Relaxed structures from a DFT study of interstitial O near the interface of amorphous Al2O3 on amorphous InGaZnO4

They can include metastable forms and reference structures, such as a clean host or a free molecule. Learned potentials proposed many of the starting structures, and made any amorphous part.

A periodic cell (Al52Ga20In20O159Zn20, charge +2), relaxed in r2SCAN:
271
Lattice="11 0 0 0 11 0 0 0 25.6374" pbc="T T T"
O 7.578 9.479 0.234
O 0.27 9.911 0.245
Ga 8.286 3.745 0.284
In 2.576 3.958 0.503
Zn 6.919 0.236 0.68
Zn 3.53 0.54 0.671
O 5.702 7.186 0.657
Ga 5.694 5.301 1.079
O 8.975 5.314 1.079
In 3.576 7.518 1.087
O 1.391 7.718 1.133
In 9.413 9.088 1.068
O 5.848 3.228 1.176
In 10.958 6.14 1.151
O 3.842 5.39 1.335
O 3.077 2.201 1.638
O 9.093 2.713 1.621
Zn 0.011 2.886 1.641
O 3.353 9.814 1.6
O 0.395 0.964 1.741
Zn 1.475 9.643 1.836
O 0.931 4.481 2.176
O 5.842 0.288 2.366
O 9.66 7.525 2.534
O 8.811 10.598 2.489
Ga 5.819 2.118 2.574
O 6.415 5.562 2.862
Zn 8.459 5.811 2.939
Ga 10.389 0.291 3.112
O 4.333 7.709 3.091
Ga 2.867 2.026 3.437
Zn 8.881 2.866 3.531
O 0.421 9.719 3.498
In 4.309 9.894 3.484
O 1.096 6.729 3.708
O 7.173 2.107 3.835
O 4.617 2.699 3.886
Zn 5.005 4.705 3.953
Ga 1.359 4.887 3.964
Ga 10.756 7.969 3.967
O 2.941 0.37 4.177
O 9.383 4.562 4.231
In 7.415 10.926 4.157
O 1.657 3.024 4.344
Zn 2.913 7.128 4.277
In 6.068 7.339 4.296
O 10.13 1.473 4.499
O 6.054 9.402 4.482
O 3.232 5.2 4.557
O 7.959 6.912 5.008
Zn 1.632 10.172 5.022
O 2.999 8.834 5.131
Ga 5.755 2.431 5.484
O 6.196 4.256 5.53
O 8.812 10.09 5.513
Zn 0.161 2.954 5.632
O 10.68 8.117 5.768
O 0.875 4.925 5.899
In 8.34 5.012 5.946
O 6.639 0.919 5.96
O 5.073 6.826 6.119
In 2.831 4.072 6.37
In 9.838 0.555 6.534
O 4.188 2.352 6.578
In 8.705 8.259 6.6
Zn 0.326 6.552 6.746
O 0.889 10.75 6.717
In 3.906 8.296 6.946
O 9.745 2.675 7.002
Zn 2.779 0.937 7.059
O 1.541 2.551 7.143
Zn 5.684 5.388 7.32
O 4.185 10.393 7.314
O 9.425 6.306 7.389
O 1.776 7.698 7.624
In 6.394 10.816 7.663
O 7.444 4.439 7.762
O 7.059 8.807 7.792
Ga 0.853 9.318 7.912
O 4.037 4.529 8.035
O 8.469 0.42 8.169
In 8.111 2.551 8.466
Ga 4.455 2.715 8.529
O 10.157 9.042 8.618
O 6.114 1.881 8.654
In 0.264 3.098 8.724
Zn 8.48 5.571 8.997
O 3.363 1.189 9.072
O 4.213 8.319 9.067
O 5.982 6.128 9.212
Ga 3.897 10.229 9.219
O 0.013 1.101 9.281
O 1.985 9.791 9.368
O 9.448 3.874 9.592
Zn 2.273 7.616 9.593
In 6.342 8.177 9.663
O 5.721 10.383 9.811
Zn 1.67 0.606 10.039
O 1.65 3.92 10.034
In 9.465 10.964 10.015
O 8.329 7.075 10.233
Ga 10.008 7.913 10.151
Ga 4.723 5.309 10.259
O 4.58 3.449 10.356
O 0.515 6.929 10.389
Zn 6.181 1.244 10.542
O 8.132 1.563 10.583
O 3.22 6.388 10.743
Ga 2.933 3.076 11.131
O 9.71 9.34 11.295
O 2.349 1.425 11.63
In 9.135 3.055 11.588
In 1.201 5.345 11.625
O 3.424 9.336 11.814
O 10.565 0.913 12.021
O 5.452 5.898 11.977
Zn 7.568 6.402 12.015
Ga 4.253 7.493 11.961
O 5.938 8.447 11.977
O 5.312 1.185 12.221
O 10.919 3.636 12.322
O 8.152 4.649 12.444
Zn 5.037 10.303 12.376
O 2.826 4.221 12.559
O 9.831 0.267 13.039
Ga 1.206 1.294 13.014
Ga 9.793 9.137 13.183
O 8.342 7.828 13.279
Ga 2.309 9.084 13.296
Zn 4.405 4.863 13.39
O 3.259 7.323 13.476
O 0.526 8.345 13.455
O 0.514 5.63 13.624
Ga 6.026 1.976 13.675
O 7.898 2.176 13.757
Ga 6.713 8.45 13.823
O 1.615 10.758 13.874
O 5.921 3.791 13.95
Al 0.018 4.006 14.127
Al 7.763 4.078 14.074
O 6.249 10.198 14.089
O 0.773 2.381 14.357
Al 0.617 7.014 14.645
O 9.402 3.853 14.915
O 9.424 9.87 14.87
In 9.277 1.03 15.006
O 7.442 5.586 15.057
O 3.159 9.221 15.074
O 5.728 7.6 15.246
O 5.305 1.447 15.344
O 4.131 5.67 15.307
Al 3.651 7.493 15.304
Al 1.993 10.419 15.626
O 1.981 6.763 15.696
O 10.246 7.202 15.716
Al 6.133 10.918 15.698
O 3.044 3.375 15.778
Al 5.81 5.701 15.851
O 0.671 4.249 16.004
Al 2.449 5.04 16.047
Al 8.668 6.463 16.035
Al 1.383 2.506 16.09
O 7.738 0.346 16.299
O 2.229 0.988 16.299
Al 9.867 8.908 16.315
Al 4.576 2.748 16.385
O 8.179 8.16 16.442
O 0.559 9.62 16.359
O 10.506 1.886 16.559
Al 9.761 3.585 16.722
O 5.728 4.08 16.744
O 5.527 9.725 16.82
Al 6.502 8.185 16.967
O 8.896 5.157 17.24
O 8.045 2.826 17.299
O 3.931 7.653 17.292
O 6.567 6.349 17.427
Al 7.227 4.351 17.651
O 2.769 10.182 17.714
Al 7.835 1.176 17.849
O 2.486 5.203 17.827
O 4.285 1.939 17.917
Al 4.2 9.285 17.878
O 1.53 2.581 18.05
Al 2.638 1.061 18.139
Al 1.052 9.594 18.062
Al 2.716 6.862 18.333
O 10.132 9.085 18.409
O 10.318 3.527 18.517
Al 10.864 1.784 18.636
O 1.358 7.954 18.578
O 6.435 0.526 18.688
Al 1.151 4.294 18.66
O 6.714 8.485 18.746
O 0.85 0.193 18.816
O 9.294 0.81 18.769
O 0.111 5.747 18.912
Al 9.431 5.049 19.232
Al 7.18 6.778 19.184
Al 10.682 7.437 19.252
O 7.45 4.752 19.366
O 8.933 6.849 19.36
Al 5.083 1.524 19.486
Al 9.458 10.276 19.62
O 4.535 9.341 19.661
Al 6.358 9.961 19.823
O 3.316 0.906 19.892
O 3.445 6.727 19.942
O 1.874 4.229 20.347
O 0.431 1.907 20.437
O 5.932 6.39 20.394
O 5.964 2.808 20.461
O 7.986 10.159 20.51
Al 0.963 0.189 20.702
Al 6.133 4.624 20.815
Al 4.827 7.764 20.761
O 2.071 9.759 20.847
O 5.54 0.358 20.908
O 9.749 4.705 20.956
O 0.102 7.477 20.988
O 10.454 10.302 21.036
Al 3.75 10.493 20.956
Al 2.942 5.466 21.059
Al 1.286 2.981 21.48
O 6.181 8.79 21.482
O 4.358 4.572 21.66
Al 6.578 1.661 21.824
Al 0.032 5.762 21.828
Al 1.67 8.187 21.781
O 3.593 8.215 22.025
O 1.792 6.285 22.131
Al 7.584 9.614 22.148
O 8.247 2.333 22.244
O 7.173 4.847 22.318
Al 8.846 4.171 22.399
O 0.973 0.463 22.515
O 2.676 2.442 22.507
O 0.434 3.977 22.634
O 3.847 10.918 22.773
Al 4.124 3.358 22.932
Al 10.593 10.228 22.854
O 6.991 0.107 23.022
O 9.058 9.072 22.985
O 5.595 2.388 23.138
O 9.776 5.944 23.097
Al 2.442 0.838 23.307
O 0.759 8.854 23.271
O 5.016 6.438 23.629
Al 6.574 5.762 23.72
Al 4.144 7.915 23.653
Al 5.34 10.834 23.746
Al 9.272 7.463 23.775
Al 8.678 1.691 23.863
O 9.984 0.514 24.176
O 9.303 3.531 24.193
O 7.574 7.169 24.2
Al 0.092 3.923 24.331
O 5.361 9.129 24.259
O 4.052 3.477 24.696
O 2.824 8.055 24.774
O 2.126 0.521 24.966
Al 5.701 2.64 25.031
Al 1.041 8.4 25.016
O 6.691 4.611 25.103
O 5.19 0.808 25.24
O 7.501 1.953 25.192
O 0.997 5.14 25.204
O 10.265 7.663 25.236
Al 6.559 8.228 25.209
O 0.563 2.565 25.343
Al 0.422 0.737 25.503

A periodic cell (Al52Ga20In20O159Zn20, charge +2), relaxed in r2SCAN:
271
Lattice="11 0 0 0 11 0 0 0 25.6374" pbc="T T T"
O 7.578 9.479 0.234
O 0.27 9.911 0.245
Ga 8.287 3.745 0.284
In 2.576 3.958 0.503
Zn 6.919 0.236 0.68
Zn 3.53 0.54 0.671
O 5.702 7.186 0.657
Ga 5.694 5.301 1.079
O 8.975 5.314 1.079
In 3.576 7.518 1.087
O 1.392 7.718 1.133
In 9.413 9.088 1.068
O 5.848 3.228 1.176
In 10.959 6.14 1.151
O 3.842 5.39 1.335
O 3.077 2.201 1.638
O 9.093 2.714 1.621
Zn 0.011 2.886 1.641
O 3.353 9.814 1.6
O 0.395 0.964 1.741
Zn 1.475 9.643 1.836
O 0.931 4.481 2.176
O 5.842 0.288 2.366
O 9.661 7.525 2.534
O 8.811 10.598 2.489
Ga 5.82 2.119 2.574
O 6.415 5.562 2.863
Zn 8.46 5.811 2.939
Ga 10.39 0.291 3.112
O 4.333 7.709 3.092
Ga 2.867 2.026 3.437
Zn 8.882 2.866 3.531
O 0.421 9.719 3.498
In 4.309 9.894 3.484
O 1.096 6.729 3.708
O 7.174 2.107 3.835
O 4.617 2.7 3.886
Zn 5.005 4.706 3.953
Ga 1.359 4.887 3.964
Ga 10.756 7.969 3.967
O 2.942 0.37 4.177
O 9.383 4.562 4.231
In 7.415 10.927 4.158
O 1.656 3.024 4.344
Zn 2.913 7.128 4.276
In 6.068 7.339 4.296
O 10.13 1.472 4.5
O 6.054 9.402 4.482
O 3.232 5.2 4.557
O 7.96 6.912 5.008
Zn 1.632 10.172 5.022
O 2.999 8.834 5.131
Ga 5.755 2.431 5.484
O 6.196 4.256 5.531
O 8.812 10.09 5.513
Zn 0.161 2.954 5.632
O 10.681 8.118 5.768
O 0.875 4.925 5.899
In 8.341 5.012 5.946
O 6.638 0.918 5.96
O 5.073 6.825 6.119
In 2.83 4.072 6.371
In 9.838 0.555 6.536
O 4.188 2.352 6.578
In 8.706 8.26 6.602
Zn 0.326 6.552 6.746
O 0.89 10.75 6.717
In 3.906 8.296 6.946
O 9.744 2.675 7.002
Zn 2.778 0.937 7.059
O 1.541 2.551 7.143
Zn 5.684 5.388 7.32
O 4.185 10.393 7.313
O 9.425 6.306 7.39
O 1.777 7.698 7.624
In 6.394 10.816 7.663
O 7.444 4.439 7.762
O 7.058 8.807 7.792
Ga 0.853 9.317 7.911
O 4.037 4.529 8.034
O 8.469 0.421 8.17
In 8.111 2.551 8.467
Ga 4.455 2.714 8.529
O 10.157 9.042 8.617
O 6.113 1.881 8.654
In 0.264 3.098 8.724
Zn 8.48 5.57 8.997
O 3.362 1.189 9.072
O 4.213 8.319 9.067
O 5.981 6.128 9.212
Ga 3.896 10.229 9.219
O 0.012 1.101 9.28
O 1.985 9.791 9.367
O 9.448 3.874 9.593
Zn 2.272 7.616 9.592
In 6.342 8.177 9.663
O 5.721 10.383 9.81
Zn 1.67 0.606 10.037
O 1.649 3.921 10.034
In 9.465 10.964 10.016
Ga 10.008 7.913 10.15
O 8.329 7.076 10.232
Ga 4.722 5.309 10.259
O 4.58 3.449 10.355
O 0.514 6.929 10.388
Zn 6.181 1.244 10.542
O 8.131 1.562 10.583
O 3.22 6.389 10.743
Ga 2.932 3.077 11.13
O 9.711 9.34 11.294
O 2.347 1.426 11.629
In 9.136 3.054 11.589
In 1.201 5.345 11.625
O 3.425 9.336 11.814
O 10.562 0.915 12.02
O 5.453 5.898 11.976
Zn 7.569 6.402 12.015
Ga 4.253 7.493 11.96
O 5.938 8.446 11.977
O 5.312 1.185 12.221
O 10.919 3.637 12.321
O 8.152 4.648 12.443
Zn 5.037 10.303 12.376
O 2.826 4.221 12.558
O 9.831 0.266 13.04
Ga 1.203 1.294 13.013
Ga 9.793 9.138 13.183
O 8.342 7.828 13.279
Ga 2.309 9.084 13.296
Zn 4.405 4.864 13.39
O 3.26 7.323 13.476
O 0.526 8.345 13.455
O 0.514 5.63 13.624
Ga 6.026 1.976 13.675
O 7.898 2.177 13.756
Ga 6.713 8.45 13.823
O 1.615 10.758 13.873
O 5.921 3.792 13.95
Al 0.019 4.006 14.127
Al 7.763 4.078 14.073
O 6.249 10.197 14.089
O 0.772 2.381 14.356
Al 0.617 7.014 14.646
O 9.402 3.853 14.915
O 9.424 9.87 14.871
In 9.277 1.03 15.005
O 7.443 5.586 15.057
O 3.159 9.221 15.074
O 5.728 7.6 15.246
O 5.305 1.447 15.343
O 4.131 5.67 15.307
Al 3.651 7.493 15.304
Al 1.992 10.42 15.625
O 1.981 6.763 15.696
O 10.247 7.202 15.717
Al 6.133 10.918 15.697
O 3.044 3.375 15.778
Al 5.81 5.7 15.851
O 0.671 4.248 16.004
Al 2.449 5.04 16.047
Al 8.668 6.463 16.035
Al 1.383 2.506 16.089
O 7.737 0.346 16.298
O 2.229 0.987 16.299
Al 9.867 8.908 16.315
Al 4.576 2.747 16.385
O 8.179 8.16 16.442
O 0.559 9.619 16.359
O 10.506 1.886 16.558
Al 9.761 3.585 16.721
O 5.728 4.08 16.744
O 5.527 9.725 16.82
Al 6.502 8.185 16.967
O 8.896 5.157 17.24
O 8.045 2.826 17.299
O 3.931 7.653 17.292
O 6.567 6.349 17.427
Al 7.227 4.351 17.651
O 2.77 10.183 17.715
Al 7.835 1.176 17.849
O 2.486 5.203 17.827
O 4.285 1.939 17.916
Al 4.2 9.285 17.878
O 1.53 2.581 18.049
Al 2.638 1.061 18.139
Al 1.053 9.594 18.062
Al 2.716 6.861 18.333
O 10.132 9.085 18.408
O 10.318 3.527 18.516
Al 10.864 1.784 18.635
O 1.358 7.954 18.578
O 6.436 0.526 18.688
Al 1.152 4.293 18.66
O 6.714 8.485 18.746
O 0.849 0.193 18.816
O 9.294 0.81 18.769
O 0.111 5.747 18.912
Al 9.431 5.049 19.232
Al 7.18 6.778 19.183
Al 10.682 7.437 19.252
O 7.45 4.752 19.366
O 8.933 6.849 19.36
Al 5.083 1.524 19.486
Al 9.458 10.276 19.619
O 4.535 9.341 19.661
Al 6.358 9.961 19.823
O 3.316 0.906 19.893
O 3.445 6.727 19.942
O 1.875 4.229 20.347
O 0.431 1.907 20.437
O 5.932 6.39 20.394
O 5.964 2.808 20.461
O 7.987 10.159 20.51
Al 0.963 0.189 20.702
Al 6.133 4.624 20.815
Al 4.827 7.764 20.761
O 2.071 9.759 20.847
O 5.54 0.358 20.908
O 9.749 4.705 20.955
O 0.102 7.477 20.988
O 10.454 10.302 21.036
Al 3.751 10.493 20.956
Al 2.942 5.466 21.059
Al 1.286 2.981 21.48
O 6.181 8.79 21.482
O 4.359 4.572 21.66
Al 6.578 1.661 21.824
Al 0.032 5.762 21.828
Al 1.67 8.187 21.781
O 3.594 8.214 22.025
O 1.793 6.285 22.131
Al 7.584 9.614 22.148
O 8.248 2.333 22.245
O 7.173 4.847 22.319
Al 8.846 4.171 22.399
O 0.973 0.463 22.515
O 2.676 2.442 22.507
O 0.434 3.977 22.634
O 3.847 10.918 22.773
Al 4.124 3.358 22.932
Al 10.593 10.228 22.854
O 6.992 0.107 23.021
O 9.058 9.072 22.985
O 5.595 2.388 23.138
O 9.776 5.944 23.097
Al 2.442 0.838 23.307
O 0.759 8.854 23.271
O 5.016 6.438 23.629
Al 6.575 5.762 23.721
Al 4.144 7.915 23.652
Al 5.34 10.834 23.746
Al 9.272 7.464 23.775
Al 8.678 1.691 23.863
O 9.984 0.514 24.176
O 9.303 3.532 24.194
O 7.574 7.169 24.2
Al 0.092 3.923 24.331
O 5.361 9.129 24.259
O 4.052 3.477 24.697
O 2.824 8.055 24.774
O 2.126 0.521 24.966
Al 5.701 2.64 25.031
Al 1.041 8.4 25.016
O 6.692 4.611 25.103
O 5.19 0.808 25.241
O 7.501 1.953 25.193
O 0.997 5.14 25.204
O 10.265 7.663 25.236
Al 6.56 8.228 25.209
O 0.563 2.565 25.343
Al 0.422 0.737 25.503

A periodic cell (Al52Ga20In20O159Zn20, charge +2), relaxed in r2SCAN:
271
Lattice="11 0 0 0 11 0 0 0 25.6374" pbc="T T T"
O 7.577 9.483 0.236
Ga 8.292 3.756 0.294
O 0.282 9.922 0.253
In 2.581 3.961 0.501
Zn 6.943 0.247 0.699
Zn 3.548 0.547 0.69
O 5.704 7.188 0.659
Ga 5.697 5.304 1.073
O 8.976 5.327 1.086
In 3.582 7.521 1.091
O 1.4 7.728 1.144
In 9.417 9.101 1.058
O 5.857 3.239 1.175
In 10.96 6.153 1.166
O 3.845 5.39 1.342
O 3.089 2.211 1.65
O 9.098 2.712 1.62
Zn 0.011 2.902 1.648
O 3.349 9.827 1.617
O 0.407 0.981 1.749
Zn 1.473 9.649 1.849
O 0.932 4.493 2.185
O 5.835 0.301 2.376
O 9.647 7.548 2.533
O 8.792 10.627 2.46
Ga 5.798 2.134 2.574
O 6.404 5.57 2.862
Zn 8.448 5.832 2.937
Ga 10.37 0.31 3.095
O 4.308 7.717 3.098
Ga 2.848 2.039 3.445
Zn 8.863 2.889 3.52
O 0.4 9.739 3.501
In 4.28 9.902 3.508
O 1.061 6.74 3.717
O 7.157 2.132 3.833
O 4.599 2.716 3.889
Zn 4.974 4.723 3.938
Ga 1.338 4.9 3.975
Ga 10.732 7.991 3.973
In 7.381 10.942 4.131
O 2.923 0.39 4.204
O 9.376 4.576 4.234
Zn 2.88 7.143 4.277
In 6.042 7.345 4.285
O 1.64 3.037 4.354
O 10.113 1.488 4.487
O 6.032 9.409 4.489
O 3.21 5.216 4.57
O 7.939 6.922 4.986
Zn 1.601 10.191 5.032
O 2.965 8.849 5.139
Ga 5.742 2.455 5.478
O 6.173 4.281 5.521
O 8.783 10.09 5.467
Zn 0.143 2.968 5.634
O 10.653 8.143 5.775
O 6.614 0.932 5.946
O 0.855 4.938 5.915
In 8.313 5.026 5.936
O 5.058 6.849 6.118
In 2.81 4.091 6.382
In 9.8 0.56 6.484
O 4.174 2.381 6.579
In 8.662 8.27 6.569
Zn 0.293 6.57 6.745
O 0.847 10.768 6.726
In 3.878 8.306 6.947
Zn 2.768 0.956 7.047
O 9.736 2.669 7.003
O 1.525 2.557 7.146
Zn 5.662 5.402 7.305
O 4.16 10.41 7.305
O 9.386 6.333 7.384
O 1.742 7.715 7.633
In 6.362 10.831 7.649
O 7.425 4.435 7.748
O 7.046 8.829 7.793
Ga 0.833 9.339 7.92
O 8.45 0.419 8.126
O 4.018 4.549 8.055
In 8.093 2.555 8.448
Ga 4.437 2.723 8.527
O 6.093 1.883 8.641
O 10.139 9.077 8.65
In 0.243 3.101 8.721
Zn 8.44 5.578 8.983
O 3.338 1.204 9.068
O 4.194 8.338 9.063
O 5.97 6.14 9.195
Ga 3.875 10.248 9.21
O 10.978 1.137 9.373
O 1.966 9.811 9.376
O 9.433 3.894 9.584
Zn 2.244 7.633 9.601
In 6.315 8.186 9.655
O 5.696 10.4 9.815
O 1.658 3.89 10.025
In 9.423 10.936 9.957
Zn 1.656 0.626 10.063
Ga 9.973 7.902 10.135
Ga 4.688 5.314 10.213
O 8.3 7.072 10.235
O 4.581 3.449 10.354
O 0.478 6.927 10.392
Zn 6.156 1.265 10.541
O 8.113 1.572 10.514
O 3.194 6.386 10.732
Ga 2.943 3.057 11.14
O 9.648 9.347 11.297
In 9.125 3.037 11.566
In 1.182 5.315 11.594
O 2.431 1.384 11.652
O 3.412 9.315 11.845
O 5.436 5.894 11.942
Ga 4.239 7.484 11.946
Zn 7.495 6.332 11.98
O 5.928 8.446 11.961
O 10.815 0.634 12.107
O 5.289 1.189 12.223
O 10.943 3.533 12.271
O 8.126 4.598 12.44
Zn 5.034 10.301 12.363
O 2.799 4.206 12.557
O 9.65 0.997 12.72
Ga 1.369 1.236 13.096
Ga 9.791 8.927 13.095
O 8.309 7.741 13.261
Ga 2.334 9.041 13.348
Zn 4.359 4.903 13.39
O 0.555 8.265 13.41
O 3.293 7.277 13.491
O 0.474 5.57 13.583
Ga 5.929 2.008 13.696
O 7.772 2.172 13.828
Ga 6.691 8.43 13.797
O 5.864 3.828 13.973
O 1.677 10.699 13.968
Al 0.032 3.936 14.077
Al 7.742 4.038 14.079
O 6.244 10.177 14.084
O 0.847 2.36 14.361
Al 0.626 6.935 14.61
O 9.541 9.989 14.573
In 9.275 1.116 14.945
O 9.421 3.74 14.871
O 7.473 5.553 15.053
O 3.153 9.152 15.129
O 5.746 7.576 15.237
O 4.14 5.649 15.347
Al 3.662 7.444 15.329
O 5.302 1.435 15.38
O 10.205 7.225 15.591
O 1.969 6.715 15.682
Al 2.025 10.366 15.739
Al 6.166 10.913 15.69
O 3.056 3.359 15.803
Al 5.837 5.678 15.84
O 0.664 4.227 16.002
Al 9.851 8.972 16.02
Al 1.397 2.485 16.111
Al 2.451 5.013 16.071
Al 8.642 6.488 16.055
O 7.805 0.288 16.273
O 2.252 0.975 16.326
O 8.201 8.257 16.345
Al 4.588 2.745 16.422
O 0.478 9.64 16.388
O 10.538 1.866 16.552
Al 9.822 3.581 16.7
O 5.754 4.081 16.776
O 5.524 9.724 16.811
Al 6.535 8.215 16.946
O 8.944 5.143 17.204
O 8.084 2.792 17.261
O 3.953 7.614 17.304
O 6.678 6.381 17.373
Al 7.286 4.313 17.634
O 2.727 10.123 17.676
Al 7.879 1.143 17.827
O 2.49 5.188 17.844
O 4.287 1.931 17.944
Al 4.188 9.263 17.862
O 1.542 2.579 18.066
Al 0.969 9.564 18.111
Al 2.631 1.042 18.165
Al 2.729 6.843 18.354
O 10.331 3.519 18.518
O 1.372 7.923 18.573
O 10.197 9.089 18.611
O 6.463 0.519 18.67
Al 10.879 1.778 18.651
Al 1.167 4.281 18.694
O 6.758 8.492 18.726
O 0.885 0.203 18.834
O 9.316 0.806 18.787
O 0.132 5.732 18.96
Al 7.209 6.779 19.164
O 7.48 4.729 19.344
Al 9.454 5.032 19.251
Al 10.695 7.434 19.294
O 8.951 6.822 19.355
Al 5.104 1.503 19.491
O 4.547 9.322 19.643
Al 9.468 10.295 19.689
Al 6.374 9.954 19.813
O 3.331 0.87 19.899
O 3.459 6.716 19.96
O 1.899 4.221 20.372
O 5.949 6.375 20.353
O 0.449 1.916 20.453
O 5.984 2.791 20.466
O 7.982 10.175 20.539
Al 0.977 0.198 20.73
Al 6.153 4.611 20.8
Al 4.845 7.748 20.758
O 5.555 0.338 20.901
O 2.063 9.75 20.858
O 9.765 4.691 20.977
O 0.112 7.463 21.03
Al 3.759 10.458 20.968
Al 2.961 5.46 21.081
O 10.448 10.366 21.105
Al 1.307 2.977 21.505
O 6.2 8.764 21.473
O 4.387 4.568 21.659
Al 6.593 1.643 21.831
Al 1.676 8.187 21.802
Al 0.053 5.751 21.852
O 3.612 8.238 22.02
O 1.82 6.285 22.156
Al 7.585 9.605 22.164
O 8.258 2.329 22.26
O 7.183 4.85 22.31
Al 8.85 4.166 22.409
O 1.003 0.48 22.544
O 2.706 2.445 22.517
O 0.464 3.984 22.654
O 3.865 10.916 22.781
Al 4.151 3.361 22.936
Al 10.608 10.248 22.892
O 6.992 0.099 23.03
O 9.065 9.074 23.006
O 5.612 2.382 23.145
O 9.791 5.936 23.119
Al 2.474 0.847 23.325
O 0.772 8.865 23.289
O 5.024 6.441 23.61
Al 6.581 5.765 23.713
Al 4.154 7.919 23.651
Al 9.283 7.462 23.783
Al 5.351 10.834 23.764
Al 8.695 1.702 23.88
O 10.001 0.528 24.201
O 9.315 3.533 24.204
O 7.582 7.168 24.203
Al 0.1 3.942 24.344
O 5.37 9.127 24.263
O 4.069 3.483 24.7
O 2.835 8.056 24.778
O 2.148 0.535 24.984
Al 5.715 2.642 25.034
Al 1.053 8.405 25.028
O 6.7 4.614 25.097
O 7.511 1.956 25.201
O 1.004 5.159 25.218
O 10.275 7.671 25.245
Al 6.566 8.226 25.213
O 5.202 0.812 25.255
O 0.586 2.584 25.355
Al 0.444 0.753 25.515
